Relaxed structures from a DFT study of Mo on Rh's site at the 1/2⟨110⟩ edge dislocation in Rh (Fm-3m)

They can include metastable forms and reference structures, such as a clean host or a free molecule. Learned potentials proposed many of the starting structures, and made any amorphous part.

The defect in the dipole's cell (MoRh743), relaxed in PBEsol with the first 502 atoms held:
744
Lattice="41.6992 0 0 0.0692 26.1953 2.3156 0 0 9.2623" pbc="T T T"
Rh 16.78 1.034 0.742
Rh 36.153 1.019 0.745
Rh 14 1.176 0.719
Rh 11.214 1.309 0.691
Rh 22.491 7.32 0.716
Rh 25.157 7.276 0.715
Rh 27.825 7.275 0.715
Rh 30.493 7.317 0.715
Rh 19.832 7.403 0.717
Rh 33.156 7.396 0.716
Rh 17.188 7.516 0.725
Rh 35.806 7.503 0.72
Rh 38.43 7.634 0.739
Rh 25.084 0.738 0.801
Rh 27.861 0.737 0.801
Rh 22.314 0.795 0.788
Rh 30.628 0.792 0.788
Rh 19.55 0.901 0.766
Rh 33.389 0.894 0.767
Rh 14.578 7.658 0.751
Rh 12.017 7.824 0.811
Rh 41.007 7.792 0.788
Rh 1.848 7.905 0.868
Rh 4.384 7.889 0.949
Rh 9.481 7.899 0.9
Rh 6.939 7.875 0.963
Rh 7.033 3.547 1.344
Rh 12.718 3.399 1.441
Rh 1.308 3.503 1.411
Rh 9.903 3.521 1.391
Rh 4.162 3.551 1.354
Rh 23.942 16.073 1.432
Rh 26.51 16.068 1.42
Rh 29.078 16.066 1.433
Rh 23.738 2.932 1.529
Rh 26.478 2.904 1.532
Rh 29.216 2.93 1.529
Rh 20.998 3.008 1.517
Rh 31.953 3.004 1.519
Rh 18.252 3.119 1.499
Rh 34.696 3.109 1.502
Rh 37.447 3.234 1.481
Rh 15.493 3.253 1.474
Rh 40.213 3.371 1.452
Rh 21.224 9.548 1.485
Rh 23.859 9.484 1.477
Rh 26.498 9.463 1.474
Rh 29.138 9.481 1.477
Rh 31.776 9.541 1.483
Rh 18.597 9.649 1.496
Rh 34.407 9.638 1.492
Rh 15.987 9.783 1.515
Rh 37.022 9.764 1.509
Rh 13.395 9.936 1.548
Rh 21.361 16.123 1.467
Rh 31.661 16.115 1.47
Rh 34.248 16.243 1.51
Rh 18.775 16.253 1.508
Rh 16.181 16.405 1.539
Rh 10.809 10.058 1.59
Rh 13.569 16.535 1.557
Rh 5.607 5.671 1.94
Rh 2.731 5.662 2.002
Rh 8.459 5.662 1.965
Rh 11.401 5.601 2.108
Rh 25.235 18.293 2.093
Rh 27.79 18.286 2.097
Rh 16.992 5.339 2.244
Rh 35.967 5.327 2.25
Rh 14.24 5.472 2.208
Rh 38.702 5.452 2.223
Rh 41.498 5.583 2.156
Rh 22.575 11.704 2.241
Rh 25.194 11.664 2.229
Rh 27.812 11.662 2.229
Rh 30.432 11.698 2.241
Rh 22.695 18.273 2.163
Rh 30.329 18.262 2.172
Rh 20.159 18.365 2.249
Rh 22.426 5.138 2.272
Rh 25.132 5.09 2.277
Rh 27.836 5.09 2.277
Rh 30.541 5.136 2.273
Rh 19.714 5.225 2.262
Rh 33.25 5.219 2.264
Rh 19.958 11.789 2.258
Rh 33.052 11.78 2.257
Rh 17.351 11.916 2.278
Rh 35.662 11.901 2.276
Rh 14.754 12.065 2.305
Rh 12.157 12.201 2.336
Rh 32.866 18.359 2.256
Rh 17.592 18.531 2.305
Rh 14.976 18.669 2.328
Rh 18.145 25.012 2.33
Rh 34.92 25 2.33
Rh 15.367 25.154 2.306
Rh 12.598 25.284 2.283
Rh 23.721 24.787 2.385
Rh 26.539 24.764 2.396
Rh 29.353 24.784 2.384
Rh 20.931 24.876 2.357
Rh 32.139 24.871 2.355
Rh 15.391 1.105 3.046
Rh 37.538 1.086 3.05
Rh 12.607 1.247 3.021
Rh 9.82 1.358 2.991
Rh 23.824 7.293 3.031
Rh 26.491 7.27 3.03
Rh 29.16 7.291 3.031
Rh 21.16 7.357 3.032
Rh 31.826 7.352 3.031
Rh 34.484 7.447 3.033
Rh 18.507 7.456 3.035
Rh 15.878 7.583 3.05
Rh 37.122 7.566 3.042
Rh 21.312 13.932 3.018
Rh 23.912 13.874 2.99
Rh 26.507 13.86 2.98
Rh 29.102 13.869 2.991
Rh 31.704 13.924 3.019
Rh 34.305 14.039 3.05
Rh 26.473 0.73 3.118
Rh 20.932 0.843 3.093
Rh 23.698 0.76 3.112
Rh 29.246 0.758 3.112
Rh 32.009 0.839 3.093
Rh 18.166 0.966 3.069
Rh 34.77 0.955 3.071
Rh 13.291 7.742 3.093
Rh 39.725 7.71 3.074
Rh 0.58 7.864 3.14
Rh 18.713 14.05 3.051
Rh 16.117 14.2 3.079
Rh 13.514 14.338 3.102
Rh 16.527 20.783 3.133
Rh 13.798 20.905 3.111
Rh 3.115 7.908 3.229
Rh 10.748 7.88 3.169
Rh 19.302 20.645 3.183
Rh 33.753 20.635 3.176
Rh 5.66 7.875 3.282
Rh 8.213 7.888 3.255
Rh 22.202 20.537 3.324
Rh 30.872 20.53 3.307
Rh 25.11 20.503 3.421
Rh 27.954 20.499 3.417
Rh 2.727 3.541 3.696
Rh 5.598 3.55 3.658
Rh 8.47 3.543 3.677
Rh 11.318 3.47 3.736
Rh 25.227 16.07 3.738
Rh 27.792 16.065 3.739
Rh 25.108 2.911 3.847
Rh 27.847 2.91 3.847
Rh 22.369 2.965 3.84
Rh 30.584 2.962 3.841
Rh 19.627 3.06 3.824
Rh 33.324 3.054 3.827
Rh 16.875 3.184 3.803
Rh 36.07 3.17 3.808
Rh 14.108 3.325 3.774
Rh 38.828 3.302 3.783
Rh 41.604 3.441 3.75
Rh 22.541 9.511 3.796
Rh 25.179 9.468 3.791
Rh 27.818 9.467 3.79
Rh 30.457 9.506 3.795
Rh 19.909 9.594 3.805
Rh 33.093 9.586 3.803
Rh 17.29 9.713 3.82
Rh 35.717 9.698 3.815
Rh 38.323 9.835 3.837
Rh 14.689 9.859 3.846
Rh 22.653 16.088 3.763
Rh 30.368 16.08 3.765
Rh 20.069 16.18 3.804
Rh 32.954 16.171 3.806
Rh 17.48 16.331 3.841
Rh 12.102 10.006 3.884
Rh 9.517 10.087 3.924
Rh 14.877 16.474 3.865
Rh 20.824 22.717 3.941
Rh 32.239 22.713 3.938
Rh 18.038 22.864 3.904
Rh 15.274 23.003 3.876
Rh 23.664 22.631 3.999
Rh 26.537 22.621 4.026
Rh 29.408 22.625 3.994
Rh 9.921 5.642 4.338
Rh 4.181 5.672 4.271
Rh 7.027 5.668 4.258
Rh 1.252 5.631 4.398
Rh 23.962 18.278 4.437
Rh 26.513 18.297 4.4
Rh 29.061 18.266 4.444
Rh 15.623 5.404 4.545
Rh 12.839 5.542 4.488
Rh 40.089 5.519 4.515
Rh 26.503 11.659 4.543
Rh 21.428 18.301 4.524
Rh 31.596 18.293 4.532
Rh 23.779 5.109 4.591
Rh 26.484 5.084 4.593
Rh 29.188 5.107 4.591
Rh 21.071 5.178 4.583
Rh 31.895 5.173 4.585
Rh 18.355 5.279 4.57
Rh 34.607 5.27 4.573
Rh 37.33 5.388 4.554
Rh 21.266 11.741 4.565
Rh 23.885 11.679 4.55
Rh 29.122 11.675 4.55
Rh 31.743 11.733 4.564
Rh 18.653 11.848 4.583
Rh 34.359 11.836 4.581
Rh 16.052 11.989 4.606
Rh 13.456 12.138 4.636
Rh 18.882 18.449 4.597
Rh 16.289 18.604 4.635
Rh 16.755 25.083 4.633
Rh 13.981 25.221 4.61
Rh 22.324 24.823 4.688
Rh 25.126 24.769 4.709
Rh 27.951 24.767 4.708
Rh 30.748 24.82 4.686
Rh 19.538 24.941 4.658
Rh 33.53 24.933 4.658
Rh 11.214 1.309 5.322
Rh 22.491 7.32 5.347
Rh 25.157 7.276 5.346
Rh 27.825 7.275 5.346
Rh 30.493 7.317 5.347
Rh 19.832 7.403 5.348
Rh 33.156 7.396 5.347
Rh 22.613 13.896 5.318
Rh 25.21 13.864 5.298
Rh 27.803 13.86 5.298
Rh 30.403 13.889 5.319
Rh 20.012 13.984 5.35
Rh 25.084 0.738 5.432
Rh 27.861 0.737 5.432
Rh 22.314 0.795 5.419
Rh 30.628 0.792 5.419
Rh 19.55 0.901 5.397
Rh 33.389 0.894 5.398
Rh 16.78 1.034 5.373
Rh 36.153 1.019 5.376
Rh 14 1.176 5.35
Rh 17.188 7.516 5.356
Rh 35.806 7.503 5.351
Rh 38.43 7.634 5.37
Rh 14.578 7.658 5.382
Rh 12.017 7.824 5.443
Rh 41.007 7.792 5.419
Rh 33.005 13.975 5.351
Rh 17.415 14.124 5.381
Rh 14.817 14.272 5.407
Rh 15.16 20.847 5.436
Rh 1.848 7.905 5.5
Rh 9.481 7.899 5.531
Rh 32.336 20.574 5.542
Rh 17.906 20.715 5.468
Rh 4.384 7.889 5.58
Rh 6.939 7.875 5.594
Rh 20.728 20.582 5.555
Rh 23.672 20.511 5.707
Rh 26.531 20.5 5.743
Rh 29.397 20.505 5.696
Rh 1.308 3.503 6.042
Rh 7.033 3.547 5.975
Rh 9.903 3.521 6.022
Rh 4.162 3.551 5.985
Rh 20.998 3.008 6.148
Rh 18.252 3.119 6.13
Rh 34.696 3.109 6.133
Rh 37.447 3.234 6.112
Rh 15.493 3.252 6.105
Rh 12.718 3.399 6.072
Rh 40.213 3.371 6.083
Rh 21.224 9.548 6.116
Rh 23.859 9.484 6.108
Rh 26.498 9.463 6.105
Rh 29.138 9.481 6.108
Rh 31.776 9.541 6.114
Rh 18.597 9.649 6.127
Rh 34.407 9.638 6.123
Rh 15.987 9.783 6.147
Rh 37.022 9.764 6.14
Rh 21.361 16.123 6.098
Rh 23.942 16.073 6.063
Rh 26.51 16.068 6.051
Rh 29.078 16.066 6.064
Rh 31.661 16.115 6.101
Rh 34.248 16.243 6.141
Rh 18.775 16.253 6.139
Rh 23.738 2.932 6.16
Rh 26.478 2.904 6.163
Rh 29.216 2.93 6.161
Rh 31.953 3.004 6.15
Rh 13.395 9.936 6.179
Rh 10.809 10.058 6.221
Rh 16.181 16.405 6.17
Rh 13.569 16.535 6.188
Rh 19.427 22.79 6.237
Rh 33.633 22.782 6.235
Rh 16.654 22.935 6.205
Rh 13.897 23.066 6.181
Rh 25.101 22.624 6.336
Rh 27.972 22.62 6.333
Rh 22.235 22.659 6.284
Rh 30.832 22.655 6.279
Rh 2.731 5.662 6.633
Rh 5.607 5.671 6.571
Rh 8.459 5.662 6.597
Rh 11.401 5.601 6.739
Rh 25.235 18.293 6.724
Rh 27.79 18.286 6.728
Rh 14.24 5.472 6.839
Rh 41.498 5.583 6.787
Rh 22.695 18.273 6.794
Rh 30.329 18.262 6.803
Rh 22.426 5.138 6.903
Rh 25.132 5.09 6.908
Rh 27.836 5.09 6.908
Rh 30.541 5.136 6.904
Rh 19.714 5.225 6.893
Rh 33.25 5.219 6.895
Rh 16.992 5.339 6.875
Rh 35.967 5.327 6.881
Rh 38.702 5.452 6.854
Rh 22.575 11.704 6.872
Rh 25.194 11.664 6.86
Rh 27.812 11.662 6.861
Rh 30.432 11.698 6.872
Rh 19.958 11.789 6.889
Rh 33.052 11.78 6.888
Rh 17.351 11.916 6.909
Rh 35.662 11.901 6.907
Rh 14.754 12.065 6.936
Rh 20.159 18.365 6.88
Rh 32.866 18.359 6.887
Rh 17.592 18.531 6.936
Rh 15.367 25.154 6.937
Rh 12.598 25.284 6.914
Rh 12.157 12.201 6.967
Rh 14.976 18.669 6.959
Rh 23.721 24.787 7.016
Rh 26.539 24.764 7.027
Rh 29.353 24.784 7.015
Rh 20.931 24.876 6.988
Rh 32.139 24.871 6.986
Rh 18.145 25.012 6.961
Rh 34.92 25 6.961
Rh 9.82 1.358 7.622
Rh 21.312 13.932 7.649
Rh 23.912 13.874 7.621
Rh 26.507 13.86 7.611
Rh 29.102 13.869 7.622
Rh 31.704 13.924 7.65
Rh 26.473 0.73 7.749
Rh 20.932 0.843 7.724
Rh 23.698 0.76 7.743
Rh 29.246 0.758 7.742
Rh 32.009 0.839 7.724
Rh 18.166 0.966 7.7
Rh 34.77 0.955 7.702
Rh 15.391 1.105 7.677
Rh 37.538 1.086 7.681
Rh 12.607 1.247 7.652
Rh 23.824 7.293 7.662
Rh 26.491 7.27 7.661
Rh 29.16 7.291 7.662
Rh 21.16 7.357 7.663
Rh 31.826 7.352 7.662
Rh 34.484 7.447 7.663
Rh 18.507 7.456 7.666
Rh 15.878 7.583 7.681
Rh 37.122 7.566 7.673
Rh 13.291 7.742 7.723
Rh 39.725 7.71 7.705
Rh 34.305 14.039 7.682
Rh 18.713 14.05 7.682
Rh 16.117 14.2 7.711
Rh 13.514 14.338 7.733
Rh 13.798 20.905 7.742
Rh 0.58 7.864 7.771
Rh 10.748 7.88 7.8
Rh 19.302 20.645 7.814
Rh 33.753 20.635 7.808
Rh 16.527 20.783 7.764
Rh 3.115 7.909 7.86
Rh 5.66 7.875 7.913
Rh 8.213 7.888 7.885
Rh 30.872 20.53 7.938
Rh 22.202 20.537 7.955
Rh 27.955 20.499 8.048
Rh 25.11 20.503 8.052
Rh 2.727 3.541 8.327
Rh 5.598 3.55 8.288
Rh 8.47 3.543 8.308
Rh 16.874 3.183 8.434
Rh 36.07 3.17 8.439
Rh 14.108 3.325 8.405
Rh 38.828 3.302 8.414
Rh 41.604 3.441 8.381
Rh 11.318 3.469 8.366
Rh 22.541 9.511 8.427
Rh 25.179 9.468 8.421
Rh 27.818 9.467 8.421
Rh 30.457 9.506 8.426
Rh 19.909 9.594 8.436
Rh 33.093 9.586 8.434
Rh 35.717 9.698 8.446
Rh 22.653 16.088 8.394
Rh 25.227 16.07 8.369
Rh 27.792 16.065 8.37
Rh 30.368 16.08 8.396
Rh 20.069 16.18 8.434
Rh 32.954 16.171 8.437
Rh 25.108 2.911 8.478
Rh 27.847 2.91 8.478
Rh 22.369 2.965 8.471
Rh 30.584 2.962 8.472
Rh 19.627 3.06 8.455
Rh 33.324 3.054 8.457
Rh 17.29 9.713 8.451
Rh 38.323 9.835 8.468
Rh 14.689 9.859 8.477
Rh 12.102 10.006 8.515
Rh 17.48 16.331 8.471
Rh 14.877 16.474 8.496
Rh 18.038 22.864 8.535
Rh 15.274 23.003 8.507
Rh 9.517 10.087 8.555
Rh 23.664 22.631 8.631
Rh 29.408 22.625 8.625
Rh 20.824 22.717 8.572
Rh 32.239 22.713 8.569
Rh 26.537 22.621 8.657
Rh 4.181 5.672 8.902
Rh 7.027 5.668 8.889
Rh 1.251 5.631 9.029
Rh 9.921 5.642 8.969
Rh 26.513 18.297 9.031
Rh 12.839 5.542 9.119
Rh 40.089 5.519 9.145
Rh 23.962 18.278 9.068
Rh 29.061 18.266 9.075
Rh 23.779 5.109 9.221
Rh 26.484 5.084 9.224
Rh 29.188 5.107 9.222
Rh 21.071 5.178 9.214
Rh 31.895 5.173 9.216
Rh 18.355 5.279 9.201
Rh 34.607 5.27 9.204
Rh 15.623 5.404 9.176
Rh 37.33 5.388 9.185
Rh 21.266 11.741 9.196
Rh 23.885 11.679 9.181
Rh 26.503 11.659 9.174
Rh 29.122 11.675 9.181
Rh 31.743 11.733 9.195
Rh 18.653 11.848 9.214
Rh 34.359 11.836 9.212
Rh 16.052 11.989 9.237
Rh 21.428 18.301 9.155
Rh 31.596 18.293 9.163
Rh 18.882 18.449 9.228
Rh 13.981 25.221 9.241
Rh 13.456 12.138 9.266
Rh 16.289 18.604 9.266
Rh 22.324 24.823 9.319
Rh 25.126 24.769 9.34
Rh 27.95 24.767 9.339
Rh 30.748 24.82 9.317
Rh 19.538 24.941 9.289
Rh 33.53 24.933 9.288
Rh 16.755 25.083 9.264
Rh 22.613 13.896 9.949
Rh 25.21 13.864 9.928
Rh 27.803 13.861 9.929
Rh 30.403 13.889 9.95
Rh 20.012 13.984 9.981
Rh 33.005 13.975 9.982
Rh 17.415 14.124 10.012
Rh 14.817 14.272 10.038
Rh 17.906 20.715 10.099
Rh 15.16 20.847 10.066
Rh 20.728 20.582 10.186
Rh 32.336 20.574 10.173
Rh 23.673 20.511 10.338
Rh 29.397 20.505 10.327
Rh 26.531 20.5 10.374
Rh 16.654 22.935 10.836
Rh 13.897 23.066 10.812
Rh 22.235 22.659 10.915
Rh 30.833 22.655 10.91
Rh 19.427 22.79 10.867
Rh 33.633 22.782 10.866
Rh 25.101 22.624 10.966
Rh 27.972 22.619 10.964
Rh 38.925 1.153 0.724
Rh 0.006 1.286 0.699
Rh 2.791 1.38 0.671
Rh 5.601 1.408 0.655
Rh 8.422 1.39 0.664
Rh 39.621 9.912 1.538
Rh 36.844 16.389 1.54
Rh 0.509 10.042 1.577
Rh 3.093 10.103 1.613
Rh 5.663 10.1 1.632
Rh 8.229 10.101 1.623
Rh 39.459 16.52 1.559
Rh 0.388 16.618 1.57
Rh 10.941 16.633 1.567
Rh 3.026 16.684 1.57
Rh 5.666 16.707 1.579
Rh 8.303 16.693 1.575
Rh 7.062 25.436 2.249
Rh 38.262 12.042 2.299
Rh 40.86 12.179 2.328
Rh 35.436 18.519 2.308
Rh 38.054 18.653 2.329
Rh 1.673 18.846 2.349
Rh 12.332 18.78 2.333
Rh 40.703 18.762 2.338
Rh 4.328 18.892 2.349
Rh 7.003 18.897 2.339
Rh 9.672 18.858 2.334
Rh 37.693 25.136 2.309
Rh 40.458 25.263 2.287
Rh 1.519 25.371 2.265
Rh 4.287 25.433 2.25
Rh 9.834 25.386 2.261
Rh 1.766 12.271 2.361
Rh 4.365 12.306 2.384
Rh 6.96 12.306 2.386
Rh 9.557 12.28 2.368
Rh 40.314 1.222 3.028
Rh 1.398 1.34 3
Rh 4.191 1.402 2.977
Rh 7.015 1.405 2.972
Rh 36.903 14.182 3.077
Rh 39.505 14.318 3.098
Rh 0.414 14.409 3.112
Rh 10.901 14.44 3.119
Rh 3.044 14.494 3.133
Rh 5.671 14.494 3.135
Rh 8.283 14.496 3.133
Rh 36.519 20.768 3.131
Rh 39.246 20.886 3.113
Rh 0.258 20.988 3.098
Rh 2.967 21.048 3.099
Rh 11.085 21.004 3.098
Rh 5.673 21.088 3.088
Rh 8.375 21.066 3.093
Rh 35.544 16.317 3.842
Rh 1.568 23.2 3.842
Rh 9.783 23.216 3.842
Rh 4.302 23.256 3.835
Rh 7.041 23.262 3.836
Rh 40.914 9.981 3.872
Rh 1.802 10.084 3.913
Rh 4.379 10.106 3.942
Rh 6.945 10.099 3.946
Rh 38.148 16.456 3.865
Rh 12.257 16.588 3.878
Rh 40.772 16.572 3.878
Rh 1.712 16.669 3.89
Rh 4.341 16.713 3.894
Rh 6.984 16.704 3.891
Rh 9.624 16.666 3.886
Rh 35.018 22.852 3.903
Rh 37.777 22.986 3.878
Rh 12.524 23.124 3.856
Rh 40.528 23.104 3.858
Rh 36.963 11.97 4.602
Rh 39.562 12.114 4.629
Rh 34.147 18.441 4.602
Rh 36.74 18.589 4.638
Rh 13.653 18.728 4.647
Rh 39.361 18.71 4.649
Rh 36.307 25.069 4.634
Rh 39.076 25.201 4.613
Rh 0.139 25.322 4.59
Rh 11.217 25.341 4.586
Rh 2.901 25.404 4.571
Rh 5.673 25.443 4.563
Rh 8.45 25.418 4.568
Rh 0.464 12.233 4.661
Rh 10.856 12.248 4.668
Rh 3.066 12.301 4.69
Rh 5.662 12.309 4.704
Rh 8.256 12.299 4.695
Rh 0.347 18.81 4.651
Rh 11.003 18.823 4.65
Mo 3 18.877 4.651
Rh 5.655 18.902 4.651
Rh 8.354 18.883 4.651
Rh 0.005 1.286 5.33
Rh 2.791 1.378 5.304
Rh 5.601 1.409 5.286
Rh 8.419 1.388 5.295
Rh 38.927 1.152 5.354
Rh 35.604 14.11 5.38
Rh 38.204 14.253 5.404
Rh 12.209 14.394 5.426
Rh 40.815 14.379 5.422
Rh 1.734 14.467 5.439
Rh 9.591 14.474 5.442
Rh 37.883 20.83 5.435
Rh 40.605 20.94 5.419
Rh 1.622 21.018 5.406
Rh 9.731 21.042 5.41
Rh 12.441 20.959 5.419
Rh 4.311 21.068 5.402
Rh 7.022 21.083 5.404
Rh 4.353 14.509 5.452
Rh 6.97 14.51 5.452
Rh 35.144 20.703 5.464
Rh 39.62 9.909 6.169
Rh 0.509 10.043 6.208
Rh 3.093 10.103 6.246
Rh 36.844 16.389 6.171
Rh 39.458 16.52 6.187
Rh 0.387 16.618 6.199
Rh 10.941 16.633 6.198
Rh 3.026 16.697 6.196
Rh 5.666 16.707 6.209
Rh 8.304 16.693 6.203
Rh 36.399 22.921 6.205
Rh 39.151 23.048 6.182
Rh 0.183 23.172 6.17
Rh 2.936 23.235 6.151
Rh 8.415 23.246 6.153
Rh 11.153 23.175 6.163
Rh 5.688 23.285 6.154
Rh 5.663 10.102 6.263
Rh 8.23 10.098 6.254
Rh 38.263 12.043 6.93
Rh 35.436 18.519 6.94
Rh 37.691 25.136 6.94
Rh 40.455 25.265 6.919
Rh 1.52 25.371 6.895
Rh 4.285 25.432 6.88
Rh 7.065 25.439 6.881
Rh 9.836 25.386 6.892
Rh 40.862 12.181 6.959
Rh 1.765 12.272 6.991
Rh 4.366 12.307 7.015
Rh 6.959 12.308 7.017
Rh 9.556 12.281 6.999
Rh 38.053 18.653 6.963
Rh 1.673 18.847 6.954
Rh 12.332 18.78 6.966
Rh 40.703 18.764 6.963
Rh 4.327 18.894 6.953
Rh 7.003 18.899 6.963
Rh 9.672 18.859 6.968
Rh 1.397 1.341 7.631
Rh 4.192 1.403 7.607
Rh 7.014 1.404 7.604
Rh 40.314 1.222 7.66
Rh 36.904 14.183 7.708
Rh 39.507 14.319 7.729
Rh 0.424 14.429 7.747
Rh 39.248 20.887 7.741
Rh 0.26 20.988 7.727
Rh 11.085 21.004 7.729
Rh 2.967 21.059 7.727
Rh 5.672 21.088 7.717
Rh 8.374 21.067 7.721
Rh 10.9 14.44 7.75
Rh 3.044 14.475 7.774
Rh 5.661 14.514 7.77
Rh 8.281 14.496 7.764
Rh 36.52 20.768 7.762
Rh 40.914 9.982 8.503
Rh 1.801 10.083 8.544
Rh 35.544 16.318 8.473
Rh 38.148 16.457 8.497
Rh 12.257 16.589 8.509
Rh 40.771 16.574 8.508
Rh 1.707 16.659 8.518
Rh 4.345 16.704 8.524
Rh 6.984 16.706 8.522
Rh 9.624 16.668 8.518
Rh 35.019 22.852 8.534
Rh 37.778 22.985 8.508
Rh 12.524 23.124 8.487
Rh 40.524 23.105 8.49
Rh 1.565 23.199 8.468
Rh 9.783 23.215 8.472
Rh 4.306 23.257 8.461
Rh 7.045 23.264 8.467
Rh 4.38 10.105 8.573
Rh 6.945 10.1 8.577
Rh 36.963 11.971 9.233
Rh 34.144 18.441 9.233
Rh 39.075 25.201 9.246
Rh 0.139 25.32 9.222
Rh 11.217 25.34 9.218
Rh 2.901 25.408 9.201
Rh 5.674 25.441 9.195
Rh 8.451 25.418 9.201
Rh 39.561 12.115 9.259
Rh 0.463 12.235 9.291
Rh 10.856 12.248 9.299
Rh 3.066 12.295 9.322
Rh 5.663 12.311 9.334
Rh 8.257 12.3 9.326
Rh 36.739 18.589 9.269
Rh 13.657 18.728 9.279
Rh 39.373 18.711 9.281
Rh 0.314 18.808 9.282
Rh 11.004 18.823 9.282
Rh 3 18.875 9.282
Rh 5.689 18.901 9.282
Rh 8.341 18.883 9.282
Rh 36.307 25.069 9.266
Rh 35.604 14.11 10.011
Rh 38.204 14.253 10.035
Rh 1.615 21.024 10.04
Rh 9.73 21.041 10.04
Rh 12.44 20.958 10.05
Rh 4.319 21.075 10.035
Rh 7.023 21.083 10.038
Rh 12.208 14.395 10.057
Rh 40.812 14.378 10.053
Rh 1.732 14.466 10.075
Rh 4.355 14.507 10.088
Rh 6.973 14.509 10.084
Rh 9.591 14.474 10.074
Rh 35.145 20.702 10.095
Rh 37.884 20.829 10.066
Rh 40.604 20.94 10.052
Rh 36.4 22.92 10.836
Rh 39.152 23.047 10.814
Rh 0.2 23.155 10.796
Rh 8.414 23.246 10.785
Rh 11.152 23.174 10.794
Rh 2.936 23.251 10.77
Rh 5.671 23.266 10.781
